Relaxed crystal structures

NaYI4 (P2/m), relaxed in vdW-DF-cx:
{"group": "P2/m", "cell": {"a": 6.914, "b": 4.37, "c": 7.764, "beta": 89.91}, "sites": [["Na", "1a", 0, 0, 0], ["Y", "1f", 0, 0.5, 0.5], ["I", "2m", 0.2564, 0, 0.6537], ["I", "2n", 0.2533, 0.5, 0.189]]}

PbSnI4 (P2/m), relaxed in vdW-DF-cx:
{"group": "P2/m", "cell": {"a": 7.019, "b": 4.484, "c": 7.769, "beta": 89.97}, "sites": [["Pb", "1a", 0, 0, 0], ["Sn", "1f", 0, 0.5, 0.5], ["I", "2m", 0.267, 0, 0.6622], ["I", "2n", 0.2706, 0.5, 0.1709]]}

PbCdI4 (P2/m), relaxed in vdW-DF-cx:
{"group": "P2/m", "cell": {"a": 6.908, "b": 4.335, "c": 7.712, "beta": 89.3}, "sites": [["Pb", "1a", 0, 0, 0], ["Cd", "1f", 0, 0.5, 0.5], ["I", "2m", 0.2506, 0, 0.6476], ["I", "2n", 0.2694, 0.5, 0.1865]]}

HgCdI4 (Pban), relaxed in vdW-DF-cx:
{"group": "Pban", "origin": 1, "cell": {"a": 6.189, "b": 12.52, "c": 6.183}, "sites": [["Hg", "2a", 0, 0, 0], ["Cd", "2c", 0.5, 0, 0.5], ["I", "8m", 0.2518, 0.1415, 0.252]]}

HgCdI4 (P-4m2), relaxed in vdW-DF-cx:
{"group": "P-4m2", "cell": {"a": 4.38, "c": 12.511}, "sites": [["Hg", "1a", 0, 0, 0], ["Cd", "1c", 0.5, 0.5, 0.5], ["I", "2g", 0, 0.5, 0.1425], ["I", "2g", 0, 0.5, 0.6401]]}

SnGeI4 (P2/m), relaxed in vdW-DF-cx:
{"group": "P2/m", "cell": {"a": 6.905, "b": 4.305, "c": 7.543, "beta": 89.58}, "sites": [["Ge", "1a", 0, 0, 0], ["Sn", "1f", 0, 0.5, 0.5], ["I", "2m", 0.2689, 0, 0.682], ["I", "2n", 0.2555, 0.5, 0.1517]]}

HgZnI4 (Pban), relaxed in vdW-DF-cx:
{"group": "Pban", "origin": 1, "cell": {"a": 6.033, "b": 12.412, "c": 6.052}, "sites": [["Hg", "2a", 0, 0, 0], ["Zn", "2c", 0.5, 0, 0.5], ["I", "8m", 0.2659, 0.1359, 0.2638]]}

CuGaI4 (Pban), relaxed in vdW-DF-cx:
{"group": "Pban", "origin": 1, "cell": {"a": 5.806, "b": 12.137, "c": 5.828}, "sites": [["Cu", "2a", 0, 0, 0], ["Ga", "2c", 0.5, 0, 0.5], ["I", "8m", 0.2494, 0.1303, 0.2496]]}

HgZnI4 (P21/m), relaxed in vdW-DF-cx:
{"group": "P2_1/m", "cell": {"a": 8.501, "b": 4.239, "c": 12.572, "beta": 89.59}, "sites": [["Hg", "2e", 0.8727, 0.75, 0.7535], ["Zn", "2e", 0.3733, 0.75, 0.7428], ["I", "2e", 0.8693, 0.25, 0.9007], ["I", "2e", 0.3735, 0.25, 0.8687], ["I", "2e", 0.1332, 0.75, 0.6128], ["I", "2e", 0.6155, 0.75, 0.6126]]}

HgZnI4 (I-4), relaxed in vdW-DF-cx:
{"group": "I-4", "cell": {"a": 6.179, "c": 11.876}, "sites": [["Hg", "2a", 0, 0, 0], ["Zn", "2c", 0, 0.5, 0.25], ["I", "8g", 0.272, 0.2695, 0.1304]]}

HgZnI4 (C2/c), relaxed in vdW-DF-cx:
{"group": "C2/c", "cell": {"a": 12.246, "b": 12.173, "c": 12.213, "beta": 90.53}, "sites": [["Hg", "8f", 0.8729, 0.8765, 0.8711], ["Zn", "8f", 0.1219, 0.6258, 0.8738], ["I", "4e", 0, 0.9752, 0.25], ["I", "4e", 0, 0.5024, 0.25], ["I", "8f", 0.7387, 0.7405, 0.7408], ["I", "8f", 0.0079, 0.7468, 0.0085], ["I", "8f", 0.7372, 0.0025, 0.0094]]}
